Relaxed structures from a DFT study of the reaction N (adatom) + Si (top layer) → N (top layer) + Si (adatom) (an adatom's exchange into the top layer) on clean Si(001)-2×1

They can include metastable forms and reference structures, such as a clean host or a free molecule. Learned potentials proposed many of the starting structures, and made any amorphous part.

A slab (H32NSi112, net moment 1 μB), relaxed in r2SCAN+rVV10 with the first 64 atoms held:
145
Lattice="15.3748 0 0 0 15.3748 0 0 0 22.5" pbc="T T F"
H 1.922 0.789 6
H 5.766 0.789 6
H 9.609 0.789 6
H 13.453 0.789 6
H 1.922 3.055 6
H 5.766 3.055 6
H 9.609 3.055 6
H 13.453 3.055 6
H 1.922 4.633 6
H 5.766 4.633 6
H 9.609 4.633 6
H 13.453 4.633 6
H 1.922 6.899 6
H 5.766 6.899 6
H 9.609 6.899 6
H 13.453 6.899 6
H 1.922 8.476 6
H 5.766 8.476 6
H 9.609 8.476 6
H 13.453 8.476 6
H 1.922 10.742 6
H 5.766 10.742 6
H 9.609 10.742 6
H 13.453 10.742 6
H 1.922 12.32 6
H 5.766 12.32 6
H 9.609 12.32 6
H 13.453 12.32 6
H 1.922 14.586 6
H 5.766 14.586 6
H 9.609 14.586 6
H 13.453 14.586 6
Si 1.922 1.922 6.968
Si 5.766 1.922 6.968
Si 9.609 1.922 6.968
Si 13.453 1.922 6.968
Si 1.922 5.766 6.968
Si 5.766 5.766 6.968
Si 9.609 5.766 6.968
Si 13.453 5.766 6.968
Si 1.922 9.609 6.968
Si 5.766 9.609 6.968
Si 9.609 9.609 6.968
Si 13.453 9.609 6.968
Si 1.922 13.453 6.968
Si 5.766 13.453 6.968
Si 9.609 13.453 6.968
Si 13.453 13.453 6.968
Si 0 1.922 8.327
Si 3.844 1.922 8.327
Si 7.687 1.922 8.327
Si 11.531 1.922 8.327
Si 0 5.766 8.327
Si 3.844 5.766 8.327
Si 7.687 5.766 8.327
Si 11.531 5.766 8.327
Si 0 9.609 8.327
Si 3.844 9.609 8.327
Si 7.687 9.609 8.327
Si 11.531 9.609 8.327
Si 0 13.453 8.327
Si 3.844 13.453 8.327
Si 7.687 13.453 8.327
Si 11.531 13.453 8.327
Si 7.67 0.002 9.695
Si 11.57 0.002 9.7
Si 15.346 0 9.69
Si 3.869 3.845 9.691
Si 7.643 3.848 9.696
Si 11.543 3.841 9.687
Si 15.313 3.842 9.68
Si 3.883 7.69 9.657
Si 7.665 7.687 9.669
Si 11.616 7.688 9.654
Si 15.367 7.69 9.675
Si 3.875 11.526 9.695
Si 7.641 11.525 9.698
Si 11.538 11.532 9.693
Si 15.322 11.536 9.675
Si 3.905 15.371 9.684
Si 1.892 3.84 10.938
Si 1.95 7.689 10.941
Si 9.658 7.691 10.877
Si 1.898 11.53 10.94
Si 1.946 15.372 10.938
Si 9.62 0.007 10.99
Si 9.595 3.853 10.978
Si 9.585 11.513 10.99
Si 13.423 3.839 11.132
Si 5.755 7.699 11.088
Si 13.493 7.71 11.114
Si 13.433 11.555 11.118
Si 5.791 15.358 11.149
Si 13.464 0.003 11.152
Si 5.752 3.841 11.153
Si 5.758 11.506 11.162
Si 9.631 5.813 12.241
Si 1.91 1.919 12.265
Si 9.588 1.947 12.333
Si 1.905 5.763 12.261
Si 9.636 9.544 12.263
Si 1.928 9.61 12.271
Si 9.584 13.445 12.314
Si 1.917 13.452 12.266
Si 5.702 5.808 12.508
Si 13.465 5.785 12.497
Si 13.476 9.64 12.506
Si 5.746 1.908 12.552
Si 13.436 1.927 12.562
Si 5.783 9.559 12.558
Si 5.768 13.429 12.569
Si 13.437 13.453 12.563
Si 7.768 6.03 13.653
Si 3.719 1.812 13.802
Si 0.095 2.031 13.802
Si 7.744 1.98 13.841
Si 0.088 5.67 13.788
Si 3.707 5.886 13.808
Si 11.464 5.931 13.792
Si 7.85 9.346 13.754
Si 3.744 9.488 13.807
Si 11.471 9.53 13.772
Si 0.103 9.726 13.791
Si 0.101 13.347 13.802
Si 11.407 13.542 13.835
Si 3.73 13.554 13.801
Si 11.419 1.816 13.853
Si 7.77 13.227 13.865
N 8.094 7.665 14.425
Si 0.982 0.002 14.537
Si 2.837 3.847 14.532
Si 10.625 3.902 14.512
Si 0.967 7.697 14.533
Si 2.857 11.52 14.534
Si 10.521 11.505 14.537
Si 8.638 15.297 14.577
Si 8.388 4.086 14.909
Si 0.609 3.856 15.249
Si 9.532 7.075 15.194
Si 8.316 11.276 15.173
Si 3.189 7.691 15.276
Si 0.632 11.53 15.255
Si 3.206 15.37 15.26
Si 10.865 15.358 15.268
Si 11.71 7.784 15.388
